Relaxed structures: Pnnm Ti2Se(010) on Pm-3m CsCl(110)

3 cells of Ti2Se(010) on 5 of CsCl(110), with [001] along [1-1-2]; the film is strained by +0.9% and −2.6% in the plane and +1.0% along its normal. The learned potential PET-MAD placed the film on the substrate, for up to three pairs of terminations. DFT then relaxed up to 6 Å on each side of the interface, with the rest of the substrate held and the rest of the film rigid, and the same atoms of each slab alone.

The interface (35 Cl, 35 Cs, 36 Se and 72 Ti atoms), relaxed in r2SCAN+rVV10:
178
Lattice="-8.185 5.7877 0 -4.0925 -11.5753 0 0 0 48" pbc="T T F"
Cl -6.138 -8.685 7.087
Cs -12.274 -5.788 7.066
Cs -8.181 -5.788 7.066
Cs -4.089 -5.788 7.066
Cl -10.231 -2.898 7.087
Cl -6.138 -2.898 7.087
Cl -2.046 -2.898 7.087
Cs -8.181 0 7.066
Cs -4.089 -0.001 7.066
Cl -6.138 2.89 7.087
Cl -10.234 -5.787 9.933
Cl -6.141 -5.787 9.933
Cl -2.049 -5.787 9.933
Cl -6.141 0.001 9.933
Cl -2.049 0.001 9.933
Cs -8.177 -8.675 9.954
Cs -4.085 -8.675 9.954
Cs -8.177 -2.888 9.954
Cs -4.085 -2.888 9.954
Cs -8.177 2.9 9.954
Cl -6.139 -8.681 12.865
Cs -8.185 -5.788 12.865
Cs -4.093 -5.788 12.865
Cl -10.231 -2.894 12.865
Cl -6.139 -2.894 12.865
Cl -2.046 -2.894 12.865
Cs -8.185 0 12.865
Cs -4.093 0 12.865
Cs 0 0 12.865
Cl -6.139 2.894 12.865
Cs -4.093 -8.681 15.759
Cl -10.231 -5.788 15.759
Cl -6.139 -5.788 15.759
Cl -2.046 -5.788 15.759
Cs -8.185 -2.894 15.759
Cs -4.093 -2.894 15.759
Cl -6.139 0 15.759
Cl -2.046 0 15.759
Cs -8.185 2.894 15.759
Cs -4.093 2.894 15.759
Cl -6.139 -8.681 18.653
Cs -8.185 -5.788 18.653
Cs -4.093 -5.788 18.653
Cl -10.231 -2.894 18.653
Cl -6.139 -2.894 18.653
Cl -2.046 -2.894 18.653
Cs -8.185 0 18.653
Cs -4.093 0 18.653
Cs 0 0 18.653
Cl -6.139 2.894 18.653
Cs -4.078 -8.777 21.389
Cl -10.247 -5.844 21.428
Cl -2.053 -5.708 21.538
Cs -8.216 -2.893 21.468
Cs -4.184 2.925 21.48
Cl -6.185 -5.795 21.582
Cl -6.119 -0.058 21.628
Cs -8.154 2.87 21.608
Cs -4.098 -2.853 21.741
Cl -2.05 0.008 21.744
Cl -10.305 -3.074 23.989
Cs -4.157 -6.2 24.317
Cl -6.123 2.963 24.31
Cs -8.248 -5.729 24.68
Cs -8.23 -0.213 24.745
Cs -3.859 0.616 24.731
Cs -8.072 5.688 24.843
Cl -2.423 -3.695 25.708
Cl -5.459 -1.959 25.709
Cl -5.935 -8.57 26.347
Se -2.792 -7.031 27.219
Se -5.617 -5.138 27.181
Se -8.315 -3.209 27.202
Ti -4.129 -3.097 27.726
Ti -9.857 0.941 27.942
Ti -6.651 -1.392 27.951
Se -2.572 -0.905 27.972
Se -5.362 0.967 28.004
Se -8.095 2.9 28.016
Ti -2.843 1.652 28.227
Ti -5.596 3.612 28.176
Ti -4.171 -9.002 28.261
Ti -6.977 -7.06 28.287
Ti -9.664 -5.117 28.343
Ti -8.214 5.507 28.313
Ti -3.963 -5.692 29.081
Ti -6.669 -3.822 29.093
Ti -9.344 -1.784 29.081
Ti -4.634 -0.96 29.649
Ti -7.453 0.898 29.601
Ti -1.96 -2.845 29.664
Ti -5.763 -8.303 30.41
Ti -1.669 0.391 30.397
Ti -4.409 2.323 30.378
Ti -7.123 4.24 30.412
Ti -8.507 -6.363 30.459
Ti -11.218 -4.431 30.459
Se -3.303 -7.707 30.605
Se -6.052 -5.801 30.636
Se -8.767 -3.845 30.629
Ti -4.496 -3.599 30.95
Ti -7.205 -1.669 30.941
Ti -9.963 0.277 30.942
Se -3.017 -1.5 31.537
Se -5.746 0.425 31.503
Se -8.47 2.342 31.512
Se -2.711 1.821 32.332
Se -5.437 3.745 32.347
Se -8.164 5.676 32.35
Ti -4.22 -6.107 32.371
Ti -6.949 -4.178 32.374
Ti -9.687 -2.247 32.372
Ti -4.342 -9.172 32.821
Ti -7.07 -7.243 32.821
Ti -9.798 -5.314 32.821
Ti -2.298 -3.386 33.153
Ti -5.026 -1.456 33.153
Ti -7.754 0.473 33.153
Se -4.753 -3.957 33.634
Se -7.481 -2.028 33.634
Ti -2.188 -0.338 33.625
Se -10.209 -0.099 33.634
Ti -4.917 1.591 33.625
Ti -7.645 3.52 33.625
Se -5.057 -7.301 34.463
Se -7.785 -5.372 34.463
Se -10.514 -3.442 34.463
Ti -6.537 -9.388 35.034
Ti -9.265 -7.459 35.034
Ti -11.994 -5.53 35.034
Se -1.249 -1.899 35.403
Se -3.977 0.03 35.403
Se -6.705 1.959 35.403
Ti -3.706 -2.478 35.524
Ti -6.434 -0.548 35.524
Ti -9.162 1.381 35.524
Ti -3.71 -5.379 35.561
Ti -6.438 -3.45 35.561
Ti -9.166 -1.521 35.561
Ti -4 -8.692 36.337
Ti -6.728 -6.763 36.337
Ti -9.457 -4.834 36.337
Ti -1.838 0.157 36.875
Ti -4.566 2.086 36.875
Ti -7.295 4.016 36.875
Se -4.605 -6.654 37.835
Se -7.333 -4.725 37.835
Ti -4.862 -4.12 37.766
Ti -2.148 -3.172 37.768
Se -10.062 -2.796 37.835
Ti -7.59 -2.191 37.766
Ti -4.876 -1.243 37.768
Ti -10.318 -0.261 37.766
Ti -7.604 0.686 37.768
Ti -6.124 -8.803 38.242
Ti -8.852 -6.874 38.242
Ti -11.58 -4.945 38.242
Se -0.779 -1.243 38.716
Se -3.508 0.686 38.716
Se -6.236 2.615 38.716
Ti -3.681 -8.241 39.616
Ti -6.41 -6.312 39.616
Ti -9.138 -4.382 39.616
Ti -3.679 -5.343 39.896
Ti -6.408 -3.413 39.896
Se -3.882 -2.728 39.866
Ti -9.136 -1.484 39.896
Se -6.61 -0.798 39.866
Se -9.338 1.131 39.866
Ti -1.46 0.688 40.232
Ti -4.189 2.617 40.232
Ti -6.917 4.546 40.232
Ti -1.476 -2.212 40.797
Ti -4.204 -0.282 40.797
Ti -6.932 1.647 40.797
Se -5.864 -8.433 40.971
Se -8.593 -6.504 40.971
Se -11.321 -4.574 40.971

The strained slab of Pnnm Ti2Se(010) alone (36 Se and 72 Ti atoms), relaxed in r2SCAN+rVV10:
108
Lattice="-8.185 5.7877 0 -4.0925 -11.5753 0 0 0 26.88" pbc="T T F"
Se -2.857 -7.068 6.521
Se -5.586 -5.139 6.52
Se -8.314 -3.21 6.521
Se -2.664 -1.006 7.344
Se -5.392 0.923 7.345
Se -8.121 2.852 7.345
Ti -4.21 -3.191 7.378
Ti -6.937 -1.263 7.38
Ti -9.669 0.669 7.38
Ti -4.211 -8.981 7.644
Ti -6.94 -7.052 7.644
Ti -9.668 -5.123 7.644
Ti -0.12 -0.301 7.572
Ti -2.848 1.629 7.572
Ti -5.577 3.558 7.572
Ti -3.972 -5.75 8.449
Ti -6.7 -3.821 8.449
Ti -9.428 -1.891 8.449
Ti -1.978 -2.928 9.007
Ti -4.705 -0.999 9.007
Ti -7.435 0.929 9.007
Ti -1.711 0.341 9.737
Ti -4.44 2.27 9.737
Ti -7.168 4.199 9.737
Ti -5.805 -8.342 9.768
Ti -8.533 -6.413 9.768
Ti -11.262 -4.484 9.768
Se -3.35 -7.763 9.986
Se -6.079 -5.834 9.987
Se -8.807 -3.904 9.986
Ti -4.526 -3.637 10.318
Ti -7.254 -1.708 10.318
Ti -9.982 0.222 10.317
Se -3.045 -1.545 10.882
Se -5.773 0.384 10.882
Se -8.502 2.313 10.882
Ti -4.259 -6.153 11.73
Ti -6.988 -4.224 11.73
Ti -9.716 -2.295 11.73
Se -2.741 1.777 11.693
Se -5.469 3.706 11.693
Se -8.198 5.636 11.693
Ti -4.375 -9.215 12.178
Ti -7.103 -7.286 12.178
Ti -9.832 -5.357 12.178
Ti -2.331 -3.429 12.51
Ti -5.059 -1.5 12.51
Ti -7.787 0.43 12.51
Se -4.786 -4.001 12.991
Se -7.514 -2.071 12.991
Ti -2.222 -0.381 12.982
Se -10.243 -0.142 12.991
Ti -4.95 1.548 12.982
Ti -7.678 3.477 12.982
Se -5.09 -7.344 13.821
Se -7.819 -5.415 13.821
Se -10.547 -3.486 13.821
Ti -6.57 -9.431 14.391
Ti -9.299 -7.502 14.391
Ti -12.027 -5.573 14.391
Se -1.282 -1.942 14.761
Se -4.01 -0.013 14.761
Se -6.739 1.916 14.761
Ti -3.743 -5.423 14.918
Ti -6.471 -3.493 14.918
Ti -3.739 -2.521 14.882
Ti -9.2 -1.564 14.918
Ti -6.467 -0.592 14.882
Ti -9.196 1.338 14.882
Ti -4.033 -8.736 15.694
Ti -6.761 -6.806 15.694
Ti -9.49 -4.877 15.694
Ti -1.871 0.114 16.232
Ti -4.599 2.043 16.232
Ti -7.328 3.972 16.232
Ti -2.167 -6.092 17.123
Ti -4.895 -4.163 17.123
Ti -2.181 -3.215 17.125
Ti -7.623 -2.234 17.123
Ti -4.909 -1.286 17.125
Ti -7.638 0.643 17.125
Se -4.638 -6.697 17.193
Se -7.367 -4.768 17.193
Se -10.095 -2.839 17.193
Ti -6.157 -8.847 17.6
Ti -8.885 -6.917 17.6
Ti -11.614 -4.988 17.6
Se -0.812 -1.286 18.073
Se -3.541 0.643 18.073
Se -6.269 2.572 18.073
Ti -3.715 -8.284 18.973
Ti -6.443 -6.355 18.973
Ti -9.171 -4.426 18.973
Se -3.915 -2.771 19.224
Se -6.643 -0.841 19.224
Se -9.372 1.088 19.224
Ti -3.713 -5.386 19.253
Ti -6.441 -3.457 19.253
Ti -9.169 -1.527 19.253
Ti -1.494 0.645 19.59
Ti -4.222 2.574 19.59
Ti -6.95 4.503 19.59
Ti -1.509 -2.255 20.154
Ti -4.237 -0.326 20.154
Ti -6.965 1.604 20.154
Se -5.898 -8.476 20.328
Se -8.626 -6.547 20.328
Se -11.354 -4.617 20.328

The interface (35 Cl, 35 Cs, 36 Se and 72 Ti atoms), relaxed in r2SCAN+rVV10:
178
Lattice="-8.185 5.7877 0 -4.0925 -11.5753 0 0 0 48" pbc="T T F"
Cl -6.138 -8.685 6.877
Cs -12.274 -5.788 6.857
Cs -8.181 -5.788 6.857
Cs -4.089 -5.788 6.857
Cl -10.231 -2.898 6.877
Cl -6.138 -2.898 6.877
Cl -2.046 -2.898 6.877
Cs -8.181 0 6.857
Cs -4.089 -0.001 6.857
Cl -6.138 2.89 6.877
Cs -8.177 -8.675 9.745
Cs -4.085 -8.675 9.745
Cl -10.234 -5.787 9.723
Cl -6.141 -5.787 9.723
Cl -2.049 -5.787 9.723
Cs -8.177 -2.888 9.745
Cs -4.085 -2.888 9.745
Cl -6.141 0.001 9.723
Cl -2.049 0.001 9.723
Cs -8.177 2.9 9.745
Cl -6.139 -8.681 12.656
Cs -8.185 -5.788 12.656
Cs -4.093 -5.788 12.656
Cl -10.231 -2.894 12.656
Cl -6.139 -2.894 12.656
Cl -2.046 -2.894 12.656
Cs -8.185 0 12.656
Cs -4.093 0 12.656
Cs 0 0 12.656
Cl -6.139 2.894 12.656
Cs -4.093 -8.681 15.55
Cl -10.231 -5.788 15.55
Cl -6.139 -5.788 15.55
Cl -2.046 -5.788 15.55
Cs -8.185 -2.894 15.55
Cs -4.093 -2.894 15.55
Cl -6.139 0 15.55
Cl -2.046 0 15.55
Cs -8.185 2.894 15.55
Cs -4.093 2.894 15.55
Cl -6.139 -8.681 18.443
Cs -8.185 -5.788 18.443
Cs -4.093 -5.788 18.443
Cl -10.231 -2.894 18.443
Cl -6.139 -2.894 18.443
Cl -2.046 -2.894 18.443
Cs -8.185 0 18.443
Cs -4.093 0 18.443
Cs 0 0 18.443
Cl -6.139 2.894 18.443
Cs -8.227 2.856 21.199
Cs -8.163 -8.658 21.336
Cs -4.037 -8.597 21.296
Cs -8.192 -2.86 21.326
Cs -4.095 -2.925 21.314
Cl -10.221 -0.002 21.275
Cl -2.082 0.116 21.305
Cl -10.17 -5.862 21.363
Cl -6.126 0.132 21.433
Cl -6.154 -5.866 21.497
Cl -1.871 -2.88 23.917
Cl -6.116 -2.81 23.993
Cs -0.04 -0.024 24.012
Cl -10.437 -2.854 24.104
Cs -4.051 -0.257 24.394
Cs -8.299 -0.179 24.414
Cs -8.129 -5.309 24.511
Cs -3.975 -5.437 24.67
Cl -6.346 -8.974 25.454
Cl -5.795 3.541 25.815
Ti -7.906 -8.378 27.447
Se -3.629 -2.167 27.403
Se -6.326 -0.194 27.376
Se -9.073 1.75 27.392
Ti -5.314 -10.187 27.505
Ti -10.763 -6.428 27.541
Ti -1.207 -1.56 28.063
Ti -6.641 2.291 28.087
Ti -3.92 0.284 28.176
Ti -3.108 -7.196 28.418
Ti -5.833 -5.271 28.427
Ti -8.565 -3.335 28.401
Se -8.377 -5.985 28.51
Se -11.112 -4.041 28.511
Se -5.637 -7.88 28.605
Ti -3.116 -4.344 28.706
Ti -5.866 -2.412 28.689
Ti -8.574 -0.448 28.707
Se -1.869 0.318 29.635
Se -4.61 2.256 29.601
Se -7.364 4.162 29.638
Ti -3.389 -1.784 30.129
Ti -6.104 0.139 30.116
Ti -8.828 2.047 30.125
Se -2.176 -5.891 30.518
Se -4.909 -3.952 30.511
Se -7.635 -2.025 30.505
Ti -4.621 -9.339 30.644
Ti -7.354 -7.41 30.639
Ti -4.648 -6.479 30.601
Ti -10.084 -5.497 30.626
Ti -7.389 -4.563 30.568
Ti -10.105 -2.638 30.576
Ti -0.849 -1.109 31.484
Ti -3.573 0.834 31.468
Ti -6.296 2.749 31.464
Ti -2.794 -3.859 32.024
Ti -5.527 -1.936 32.028
Ti -8.251 -0.005 32.03
Ti -3.08 -7.162 32.816
Ti -5.808 -5.232 32.816
Ti -8.536 -3.303 32.816
Ti -5.811 -8.131 32.855
Ti -8.54 -6.201 32.855
Ti -11.268 -4.272 32.855
Se -1.449 0.935 32.975
Se -4.178 2.864 32.975
Se -6.906 4.794 32.975
Ti -2.976 -1.227 33.344
Ti -5.705 0.702 33.344
Ti -8.433 2.631 33.344
Se -4.459 -3.316 33.916
Se -7.187 -1.387 33.916
Se -9.916 0.542 33.916
Se -4.764 -6.654 34.745
Se -7.493 -4.725 34.745
Se -10.221 -2.796 34.745
Ti -0.51 -0.626 34.751
Ti -3.238 1.304 34.751
Ti -5.966 3.233 34.751
Ti -4.491 -9.157 35.23
Ti -7.22 -7.227 35.23
Ti -9.948 -5.298 35.23
Ti -2.448 -3.371 35.556
Ti -5.176 -1.442 35.556
Ti -7.904 0.487 35.556
Ti -2.554 -6.417 36.012
Ti -5.282 -4.488 36.012
Ti -8.011 -2.559 36.012
Se -2.719 -0.859 36.029
Se -5.447 1.07 36.029
Se -8.176 2.999 36.029
Se -6.504 -9.113 36.818
Se -9.232 -7.183 36.818
Se -11.961 -5.254 36.818
Ti -5.027 -7.02 37.418
Ti -7.755 -5.091 37.418
Ti -10.483 -3.162 37.418
Se -3.475 -4.825 37.745
Se -6.204 -2.896 37.745
Se -8.932 -0.967 37.745
Ti -3.746 -2.313 37.951
Ti -1.019 -1.351 37.963
Ti -6.474 -0.384 37.951
Ti -3.747 0.578 37.963
Ti -9.202 1.545 37.951
Ti -6.475 2.508 37.963
Ti -4.851 -9.668 38.693
Ti -7.579 -7.739 38.693
Ti -10.307 -5.81 38.693
Ti -2.863 -6.853 39.262
Ti -5.591 -4.924 39.262
Ti -8.319 -2.995 39.262
Ti -2.634 -3.631 40.072
Ti -5.362 -1.702 40.072
Ti -2.628 -0.733 40.112
Ti -8.09 0.227 40.072
Ti -5.356 1.196 40.112
Ti -8.085 3.125 40.112
Ti -5.362 -7.491 40.283
Ti -8.09 -5.562 40.283
Ti -10.819 -3.632 40.283
Se -0.092 -0.044 40.317
Se -2.821 1.886 40.317
Se -5.549 3.815 40.317
Se -3.989 -5.552 41.186
Se -6.717 -3.622 41.186
Se -9.445 -1.693 41.186

The strained slab of Pnnm Ti2Se(010) alone (36 Se and 72 Ti atoms), relaxed in r2SCAN+rVV10:
108
Lattice="-8.185 5.7877 0 -4.0925 -11.5753 0 0 0 26.88" pbc="T T F"
Se -3.593 -2.088 6.537
Se -6.321 -0.158 6.537
Se -9.05 1.77 6.537
Ti -5.266 -10.238 6.686
Ti -7.993 -8.309 6.686
Ti -10.721 -6.381 6.686
Ti -1.156 -1.536 7.183
Ti -3.883 0.395 7.183
Ti -6.613 2.324 7.183
Ti -3.075 -7.142 7.562
Ti -5.804 -5.213 7.562
Ti -8.532 -3.284 7.562
Se -5.622 -7.85 7.667
Se -8.35 -5.921 7.667
Se -11.079 -3.992 7.667
Ti -3.09 -4.274 7.851
Ti -5.818 -2.344 7.85
Ti -8.546 -0.415 7.85
Se -1.878 0.336 8.778
Se -4.606 2.265 8.777
Se -7.335 4.195 8.778
Ti -3.362 -1.765 9.268
Ti -6.09 0.165 9.268
Ti -8.819 2.094 9.268
Ti -4.628 -6.446 9.717
Se -2.156 -5.844 9.655
Ti -7.357 -4.517 9.717
Se -4.884 -3.915 9.655
Ti -10.085 -2.588 9.717
Se -7.613 -1.986 9.655
Ti -4.609 -9.314 9.767
Ti -7.337 -7.384 9.768
Ti -10.066 -5.455 9.767
Ti -0.828 -1.073 10.625
Ti -3.556 0.857 10.625
Ti -6.285 2.786 10.625
Ti -2.776 -3.827 11.176
Ti -5.505 -1.898 11.176
Ti -8.233 0.031 11.176
Ti -5.792 -8.096 11.997
Ti -3.061 -7.127 11.957
Ti -8.521 -6.167 11.997
Ti -5.789 -5.198 11.957
Ti -11.249 -4.238 11.997
Ti -8.518 -3.269 11.957
Se -1.43 0.97 12.117
Se -4.159 2.899 12.117
Se -6.887 4.828 12.117
Ti -2.958 -1.192 12.485
Ti -5.686 0.737 12.485
Ti -8.414 2.666 12.485
Se -4.44 -3.281 13.057
Se -7.168 -1.352 13.057
Se -9.897 0.577 13.057
Se -4.745 -6.619 13.887
Se -7.474 -4.69 13.887
Se -10.202 -2.761 13.887
Ti -0.491 -0.591 13.893
Ti -3.219 1.338 13.893
Ti -5.948 3.267 13.893
Ti -4.472 -9.122 14.371
Ti -7.201 -7.193 14.371
Ti -9.929 -5.263 14.371
Ti -2.429 -3.337 14.697
Ti -5.157 -1.407 14.697
Ti -7.885 0.522 14.697
Ti -2.535 -6.382 15.154
Ti -5.264 -4.453 15.154
Ti -7.992 -2.524 15.154
Se -2.7 -0.825 15.171
Se -5.428 1.105 15.171
Se -8.157 3.034 15.171
Se -6.485 -9.078 15.959
Se -9.213 -7.149 15.959
Se -11.942 -5.22 15.959
Ti -5.008 -6.986 16.559
Ti -7.736 -5.056 16.559
Ti -10.464 -3.127 16.559
Se -3.457 -4.791 16.887
Se -6.185 -2.861 16.887
Se -8.913 -0.932 16.887
Ti -3.727 -2.279 17.093
Ti -1 -1.316 17.105
Ti -6.455 -0.349 17.093
Ti -3.728 0.613 17.105
Ti -9.183 1.58 17.093
Ti -6.456 2.542 17.105
Ti -4.832 -9.633 17.835
Ti -7.56 -7.704 17.835
Ti -10.289 -5.775 17.835
Ti -2.844 -6.819 18.404
Ti -5.572 -4.889 18.404
Ti -8.301 -2.96 18.404
Ti -2.615 -3.596 19.214
Ti -5.343 -1.667 19.214
Ti -8.071 0.262 19.214
Ti -2.609 -0.698 19.253
Ti -5.338 1.231 19.253
Ti -8.066 3.16 19.253
Ti -5.343 -7.456 19.425
Ti -8.072 -5.527 19.425
Ti -10.8 -3.598 19.425
Se -0.073 -0.009 19.459
Se -2.802 1.92 19.459
Se -5.53 3.849 19.459
Se -3.97 -5.517 20.327
Se -6.698 -3.588 20.327
Se -9.426 -1.659 20.327
